Relaxed structures: Fm-3m Na2S(110) on F-43m ScNiBi(110)

1 cell of Na2S(110) on 1 of ScNiBi(110), with [1-10] along [1-10]; the film is strained by −4.3% and −4.3% in the plane and +2.8% along its normal. The learned potential PET-MAD placed the film on the substrate, for up to three pairs of terminations. DFT then relaxed up to 6 Å on each side of the interface, with the rest of the substrate held and the rest of the film rigid, and the same atoms of each slab alone.

The interface (11 Bi, 16 Na, 11 Ni, 8 S and 11 Sc atoms), relaxed in r2SCAN+rVV10:
57
Lattice="4.3807 0 0 0 6.1952 0 0 0 56" pbc="T T F"
Bi 0.001 3.163 7.529
Sc 4.378 0.108 7.836
Ni 2.191 1.647 7.907
Sc 2.192 3.093 9.853
Ni 0 4.637 9.897
Bi 2.188 6.178 9.934
Sc 0 0.001 12.099
Ni 2.192 1.552 12.105
Bi 0 3.099 12.086
Bi 2.19 0 14.27
Sc 2.19 3.098 14.27
Ni 0 4.646 14.27
Sc 0 0 16.461
Ni 2.19 1.549 16.461
Bi 0 3.098 16.461
Bi 2.19 0 18.651
Sc 2.19 3.098 18.651
Ni 0 4.646 18.651
Sc 0 0 20.841
Ni 2.19 1.549 20.841
Bi 0 3.098 20.841
Bi 2.19 0 23.032
Sc 2.19 3.098 23.032
Ni 0 4.646 23.032
Sc 0 0.004 25.226
Ni 2.19 1.538 25.21
Bi 0 3.095 25.215
Sc 2.19 3.085 27.4
Ni 0 4.665 27.382
Bi 2.19 6.142 27.398
Ni 2.19 1.632 29.359
Sc 0 0.131 29.618
Bi 0 3.171 29.674
Na 2.189 4.54 31.861
S 4.38 0.025 32.148
Na 2.19 1.604 32.136
S 2.189 3.13 34.42
Na 4.38 4.695 34.424
Na 4.379 1.552 34.471
S 0 0.019 36.792
Na 2.19 1.606 36.792
Na 2.189 4.627 36.792
Na 4.38 1.529 39.147
S 2.19 3.117 39.146
Na 4.38 4.704 39.146
S 0 0.019 41.501
Na 2.19 1.606 41.5
Na 2.189 4.627 41.501
Na 4.38 1.529 43.855
S 2.19 3.117 43.855
Na 4.38 4.704 43.855
S 0 0.02 46.248
Na 2.191 1.619 46.184
Na 2.191 4.615 46.185
Na 0.004 1.631 48.516
S 2.195 3.117 48.499
Na 0.004 4.602 48.513

The strained slab of Fm-3m Na2S(110) alone (16 Na and 8 S atoms), relaxed in r2SCAN+rVV10:
24
Lattice="4.3807 0 0 0 6.1952 0 0 0 30.24" pbc="T T F"
Na 2.187 1.471 6.932
Na 2.187 4.696 6.927
S 4.378 6.182 6.945
S 2.184 3.086 9.198
Na 4.374 1.486 9.258
Na 4.374 4.684 9.259
Na 2.182 1.575 11.589
Na 2.182 4.595 11.589
S 4.373 6.183 11.589
Na 4.372 1.498 13.943
S 2.183 3.085 13.943
Na 4.372 4.672 13.943
Na 2.182 1.575 16.297
Na 2.182 4.595 16.298
S 4.373 6.183 16.297
Na 4.372 1.498 18.652
S 2.183 3.085 18.652
Na 4.372 4.672 18.651
Na 2.183 1.587 20.981
Na 2.183 4.584 20.982
S 4.373 6.184 21.045
Na 4.377 1.599 23.313
S 2.187 3.086 23.296
Na 4.377 4.57 23.31
